Relaxed structures from a DFT study of an adatom of Pd on free-standing monolayer PdSe2 (pentagonal)

They can include metastable forms and reference structures, such as a clean host or a free molecule. Learned potentials proposed many of the starting structures, and made any amorphous part.

A slab (Pd25Se48, charge -2), relaxed in HSE06:
73
Lattice="17.0428 11.6918 0 -17.0428 11.6918 0 0 0 17" pbc="T T F"
Se -1.684 1.693 6.62
Se -2.996 4.472 7.221
Se -1.254 7.309 7.565
Se -7.007 7.295 7.684
Se 10.077 13.067 7.685
Se 8.402 16.02 7.742
Se 2.779 4.222 7.771
Se 4.4 7.208 7.803
Se 10.133 7.251 7.801
Se -8.57 10.168 7.845
Se -2.855 10.234 7.761
Se 8.512 10.163 7.76
Se -12.648 13.014 7.833
Se -6.926 13.115 7.817
Se -8.504 16.013 7.798
Pd -0.816 3.65 7.853
Se 2.818 10.155 7.859
Se 14.729 10.407 7.872
Se -1.219 13.125 7.965
Se 4.411 13.081 7.977
Se -2.755 16.059 8.027
Pd 13.531 12.513 8.127
Se 2.829 15.984 8.115
Pd -3.493 6.616 8.229
Se 4.405 18.914 8.187
Se -14.223 10.021 8.317
Pd 10.68 15.352 8.275
Se -1.15 19.011 8.272
Pd -0.658 0.469 8.364
Pd 2.155 6.479 8.437
Pd 10.775 9.506 8.438
Pd 5.01 3.578 8.532
Pd 7.895 6.543 8.512
Pd -6.32 9.495 8.475
Pd -0.651 9.472 8.479
Pd 7.895 12.378 8.531
Pd -9.15 6.55 8.59
Pd 5.039 9.436 8.56
Pd -9.143 12.407 8.567
Pd -3.464 12.427 8.595
Pd -6.288 15.347 8.575
Pd 2.203 12.352 8.71
Pd 5.071 15.283 8.75
Pd -3.422 18.292 8.706
Se -4.084 3.063 8.79
Pd -14.767 12.301 8.842
Pd -0.592 15.304 8.835
Se -0.115 5.75 8.946
Pd -11.943 9.442 8.854
Se 1.254 2.807 9.033
Se -5.672 5.859 9.006
Pd 2.239 18.181 9.006
Se 11.446 11.744 9.117
Se 5.663 5.818 9.239
Se 1.53 8.692 9.214
Se -4.095 8.784 9.163
Se 7.282 8.767 9.237
Se -4.023 20.592 9.155
Pd -0.463 21.142 9.22
Se 5.707 11.645 9.344
Se -5.694 11.704 9.265
Se -9.782 14.639 9.255
Se 7.337 14.604 9.319
Se -5.681 17.593 9.305
Se -9.671 8.777 9.42
Se -0.029 11.643 9.383
Se -11.347 11.743 9.367
Se -4.096 14.643 9.38
Se 5.758 17.494 9.511
Se 1.616 14.551 9.556
Se -0.003 17.495 9.704
Se 1.723 20.361 9.934
Se -16.544 11.544 10.38

A slab (Pd25Se48, charge +2), relaxed in rev-vdW-DF2:
73
Lattice="17.0348 11.7633 0 -17.0348 11.7633 0 0 0 18" pbc="T T F"
Se -14.248 10.221 7.747
Se -12.601 13.234 7.888
Se 4.454 18.901 7.899
Se -1.281 1.431 7.985
Se -2.861 4.375 8.044
Se 2.845 4.398 7.974
Se -6.865 7.299 8.014
Se 8.524 16.083 8.003
Se -1.239 7.324 8.093
Se 4.451 7.315 8.095
Se -8.479 10.3 8.061
Se 4.425 13.146 8.128
Se 10.128 13.141 8.079
Se 2.816 10.241 8.154
Se 8.511 10.192 8.164
Se 14.159 10.198 8.173
Se -2.851 10.269 8.205
Se 2.774 16.072 8.175
Se 10.12 7.272 8.274
Se -6.923 13.189 8.322
Se -1.237 13.191 8.314
Se -8.525 16.09 8.263
Se -2.857 16.102 8.334
Se -1.229 19.046 8.264
Pd -11.952 9.432 8.435
Pd -14.845 12.496 8.589
Pd -9.107 6.575 8.732
Pd -0.623 3.662 8.758
Pd 5.042 3.655 8.804
Pd 2.211 6.6 8.826
Pd 10.739 15.4 8.805
Pd -3.463 6.597 8.856
Pd -6.299 9.521 8.887
Pd -0.624 9.536 8.948
Pd 5.051 9.538 8.915
Pd 7.898 12.456 8.864
Pd 13.573 12.471 8.864
Pd 5.048 15.396 8.852
Pd 2.259 18.347 8.904
Pd -0.626 21.33 8.937
Pd 7.873 6.575 8.985
Pd 10.735 9.527 8.983
Pd -9.169 12.47 9.008
Pd 2.213 12.465 8.973
Pd -3.471 12.479 9.06
Pd -6.314 15.408 9.108
Pd -0.614 15.424 9.09
Pd -3.454 18.354 9.068
Se -9.789 8.809 9.426
Se -11.521 11.67 9.393
Se -0.005 0.092 9.528
Se 1.623 2.953 9.472
Se 5.707 17.648 9.523
Se 1.664 20.657 9.496
Se -4.069 2.963 9.589
Se -5.703 5.882 9.583
Se -0.014 5.882 9.593
Se 7.297 14.714 9.578
Se 5.61 5.883 9.661
Se -4.082 8.811 9.685
Se 1.61 8.809 9.678
Se 7.263 8.829 9.723
Se 5.675 11.779 9.678
Se 11.344 11.793 9.667
Se -5.695 11.719 9.786
Se 0.007 11.747 9.8
Se -9.827 14.709 9.76
Se 1.627 14.696 9.788
Se -5.686 17.659 9.822
Se 0.05 17.686 9.799
Se -4.072 20.618 9.787
Se -4.08 14.706 9.881
Pd -13.639 10.546 10.253

A slab (Pd25Se48, charge +1, net moment 1 μB), relaxed in rev-vdW-DF2:
73
Lattice="17.0348 11.7633 0 -17.0348 11.7633 0 0 0 18" pbc="T T F"
Se -14.249 10.214 7.738
Se 2.85 4.395 7.948
Se -12.586 13.227 7.884
Se 4.438 18.926 7.867
Se -1.285 1.423 7.953
Se -2.867 4.37 7.999
Se -6.876 7.303 7.993
Se 8.521 16.087 7.972
Se -1.245 7.326 8.058
Se 4.457 7.311 8.087
Se 2.821 10.238 8.123
Se 8.515 10.198 8.144
Se 14.168 10.197 8.146
Se -8.481 10.294 8.052
Se 4.425 13.148 8.097
Se 10.126 13.139 8.051
Se 2.779 16.08 8.126
Se 10.123 7.269 8.246
Se -2.854 10.265 8.17
Se -1.232 19.04 8.239
Se -6.927 13.188 8.294
Se -1.245 13.193 8.271
Se -8.52 16.097 8.255
Se -2.856 16.103 8.307
Pd -11.959 9.445 8.445
Pd -14.837 12.497 8.559
Pd -0.631 3.659 8.718
Pd -9.117 6.576 8.702
Pd 5.041 3.654 8.798
Pd -3.465 6.594 8.818
Pd 2.215 6.597 8.801
Pd 7.898 12.46 8.843
Pd 13.569 12.47 8.829
Pd 5.047 15.399 8.81
Pd 10.735 15.4 8.775
Pd -6.298 9.523 8.869
Pd -0.625 9.536 8.909
Pd 5.051 9.538 8.895
Pd 2.213 12.466 8.932
Pd 2.254 18.348 8.877
Pd -0.619 21.323 8.899
Pd 7.878 6.579 8.974
Pd 10.737 9.528 8.956
Pd -9.174 12.47 8.972
Pd -3.473 12.476 9.024
Pd -0.613 15.422 9.048
Pd -3.456 18.354 9.043
Pd -6.309 15.409 9.082
Se 1.611 2.948 9.431
Se -9.797 8.804 9.414
Se -11.515 11.672 9.419
Se 0.008 0.079 9.486
Se -0.014 5.875 9.547
Se 7.29 14.72 9.545
Se 5.693 17.655 9.486
Se 1.658 20.65 9.532
Se -4.073 2.961 9.555
Se -5.702 5.88 9.551
Se 1.605 8.809 9.646
Se 11.346 11.795 9.646
Se 5.619 5.881 9.653
Se -4.082 8.805 9.656
Se 7.264 8.834 9.702
Se 5.676 11.782 9.65
Se -9.829 14.702 9.737
Se 1.631 14.701 9.744
Se -5.694 11.721 9.766
Se 0.007 11.748 9.752
Se -5.686 17.661 9.814
Se 0.051 17.676 9.77
Se -4.072 20.616 9.755
Se -4.079 14.701 9.851
Pd -13.675 10.563 10.262

A slab (Pd25Se48), relaxed in rev-vdW-DF2:
73
Lattice="17.0348 11.7633 0 -17.0348 11.7633 0 0 0 18" pbc="T T F"
Se -2.883 4.398 7.764
Se -1.258 7.338 7.817
Se -1.189 1.375 7.861
Se 4.455 7.289 7.923
Se 8.494 10.236 7.947
Se -2.875 10.262 7.943
Se 2.843 10.255 7.932
Se 2.838 4.328 7.952
Se 10.118 7.276 7.952
Se 14.291 10.168 8.023
Se -6.934 13.16 8.033
Se -1.237 13.195 8
Se 4.451 13.194 8.045
Se 10.091 13.198 7.986
Se -8.537 16.092 7.993
Se -2.827 16.127 8.048
Se -6.934 7.286 8.082
Se -8.547 10.218 8.101
Se -12.647 13.137 8.091
Se 2.839 16.123 8.137
Se 8.512 16.119 8.126
Se 4.436 19.049 8.217
Se -1.181 19.071 8.166
Se -14.239 10.193 8.282
Pd -0.642 3.706 8.468
Pd 13.557 12.433 8.545
Pd 2.213 6.595 8.643
Pd -3.457 6.603 8.651
Pd 7.891 6.58 8.728
Pd -0.636 9.546 8.656
Pd 5.055 9.525 8.72
Pd 10.726 9.524 8.696
Pd 5.037 3.636 8.783
Pd -6.298 9.528 8.817
Pd -9.154 12.469 8.837
Pd -3.465 12.485 8.764
Pd 2.219 12.468 8.773
Pd 7.89 12.461 8.781
Pd -6.307 15.408 8.773
Pd -0.618 15.405 8.845
Pd 10.757 15.414 8.812
Pd -3.449 18.358 8.814
Pd -9.133 6.584 8.919
Pd 5.067 15.406 8.889
Pd -11.982 9.524 8.972
Pd -14.846 12.458 8.971
Pd 2.218 18.329 8.987
Pd -0.597 21.278 9.063
Se -0.037 5.911 9.333
Se -3.967 2.917 9.363
Se 1.587 8.822 9.417
Se 11.372 11.758 9.436
Se 1.493 2.992 9.478
Se 5.657 5.893 9.491
Se -4.043 8.83 9.502
Se 7.281 8.821 9.488
Se 5.667 11.742 9.548
Se -0.016 11.751 9.504
Se -5.697 17.656 9.516
Se -4.098 20.605 9.527
Se -5.625 5.883 9.558
Se -5.677 11.772 9.563
Se -9.765 14.722 9.564
Se -4.084 14.715 9.558
Se 1.598 14.674 9.621
Se 7.292 14.673 9.633
Se -9.736 8.831 9.685
Se -11.373 11.793 9.654
Se -0.022 17.613 9.706
Se 5.689 17.626 9.715
Se 1.618 20.536 9.849
Se 0.153 23.404 10.103
Pd -1.461 1.598 10.236

A slab (Pd25Se48, charge -1, net moment 1 μB), relaxed in rev-vdW-DF2:
73
Lattice="17.0348 11.7633 0 -17.0348 11.7633 0 0 0 18" pbc="T T F"
Se -1.689 1.665 7.103
Se -3.008 4.493 7.653
Se -1.256 7.354 7.921
Se -6.989 7.343 8.052
Se -2.86 10.301 8.083
Se 10.104 13.156 8.134
Se 8.418 16.116 8.126
Se 2.758 4.249 8.187
Se 4.399 7.252 8.207
Se 10.143 7.331 8.249
Se -8.577 10.247 8.194
Se 2.825 10.206 8.219
Se 8.537 10.219 8.237
Se -6.936 13.217 8.186
Se -1.209 13.215 8.249
Se -8.519 16.128 8.2
Pd -0.812 3.655 8.317
Se -12.691 13.091 8.271
Se 4.434 13.156 8.301
Se -2.766 16.189 8.339
Se 14.618 10.397 8.421
Se 2.826 16.084 8.398
Se 4.424 19.023 8.47
Se -1.099 19.148 8.605
Pd -3.494 6.661 8.654
Se -14.241 10.09 8.658
Pd 13.557 12.582 8.679
Pd -0.652 9.532 8.846
Pd 10.691 15.449 8.752
Pd 2.141 6.516 8.871
Pd -6.319 9.562 8.858
Pd -3.459 12.511 8.934
Pd -0.649 0.612 8.978
Pd 4.986 3.591 8.985
Pd -9.143 6.588 8.972
Pd 7.895 6.588 8.978
Pd 5.043 9.491 8.991
Pd 10.804 9.582 8.965
Pd -9.154 12.485 8.974
Pd 7.904 12.454 8.981
Pd -6.289 15.448 8.978
Pd 2.21 12.425 9.053
Pd 5.069 15.376 9.102
Pd -3.386 18.424 9.112
Pd -11.945 9.492 9.204
Pd -0.593 15.403 9.154
Se -4.055 3.087 9.325
Pd -14.827 12.364 9.281
Pd 2.248 18.275 9.326
Se -0.146 5.786 9.394
Se 1.22 2.816 9.535
Se -5.68 5.916 9.488
Se -4.082 8.85 9.577
Se 5.65 5.841 9.708
Se 1.525 8.747 9.654
Se -0.037 11.721 9.749
Se -5.688 11.779 9.67
Se 11.436 11.843 9.683
Se -9.783 14.719 9.717
Pd -0.425 21.265 9.682
Se -9.67 8.823 9.82
Se 7.278 8.81 9.758
Se 5.692 11.721 9.78
Se -11.356 11.783 9.819
Se -4.077 14.73 9.765
Se 7.33 14.694 9.757
Se -5.648 17.689 9.761
Se -3.998 20.698 9.764
Se 1.62 14.635 9.907
Se 5.742 17.597 9.899
Se 0.015 17.579 10.077
Se 1.775 20.438 10.344
Se -16.565 11.507 10.897

A slab (Pd25Se48, charge -2), relaxed in rev-vdW-DF2:
73
Lattice="17.0348 11.7633 0 -17.0348 11.7633 0 0 0 18" pbc="T T F"
Se -1.767 1.52 7.078
Se -2.996 4.435 7.528
Se -1.259 7.345 7.677
Se -2.874 10.311 7.84
Se -7.006 7.33 7.972
Se -1.208 13.239 8.045
Se -8.602 10.247 8.148
Se 2.851 10.214 8.071
Se -6.963 13.228 8.099
Se 8.417 16.103 8.099
Pd -0.793 3.638 8.249
Se 2.771 4.218 8.249
Se 4.436 7.244 8.153
Se 10.112 13.131 8.181
Se 4.457 13.169 8.23
Se -8.539 16.131 8.223
Se -2.775 16.211 8.22
Se 10.131 7.336 8.261
Se 8.533 10.221 8.259
Se 2.843 16.106 8.328
Se -12.706 13.11 8.358
Pd -3.487 6.643 8.459
Se 14.575 10.371 8.455
Se 4.423 19.042 8.482
Pd -0.665 9.536 8.594
Se -1.113 19.171 8.551
Pd 2.161 6.522 8.741
Pd -6.32 9.56 8.729
Se -14.228 10.094 8.701
Pd -3.45 12.513 8.735
Pd 13.53 12.563 8.729
Pd 10.696 15.441 8.712
Pd -9.138 6.581 8.94
Pd 5.034 9.495 8.935
Pd 2.212 12.429 8.899
Pd -6.288 15.441 8.92
Pd 7.89 6.591 9.001
Pd 10.789 9.574 9.012
Pd -9.147 12.481 8.964
Pd 7.893 12.455 8.992
Pd -0.598 15.406 9.005
Pd -0.596 0.942 9.105
Pd 5.003 3.601 9.051
Pd 5.07 15.382 9.062
Pd -3.396 18.414 9.065
Se -0.131 5.798 9.178
Pd -11.931 9.489 9.241
Se -4.039 3.094 9.265
Pd 2.24 18.274 9.3
Se -5.641 5.918 9.377
Se -4.058 8.856 9.362
Pd -14.79 12.351 9.375
Se 1.492 8.757 9.455
Se -0.05 11.712 9.523
Se -5.658 11.771 9.517
Se 1.066 2.725 9.639
Se -4.056 14.71 9.629
Se 5.64 5.861 9.724
Se 5.661 11.727 9.748
Se 7.324 14.7 9.742
Se -5.642 17.666 9.732
Pd -0.433 21.277 9.676
Se -9.641 8.815 9.802
Se 7.249 8.815 9.761
Se 11.424 11.829 9.768
Se 1.601 14.623 9.774
Se -9.762 14.707 9.761
Se -4.014 20.67 9.787
Se -11.327 11.779 9.859
Se 5.75 17.593 9.882
Se -0.005 17.564 9.988
Se 1.749 20.422 10.344
Se -16.638 11.496 10.922
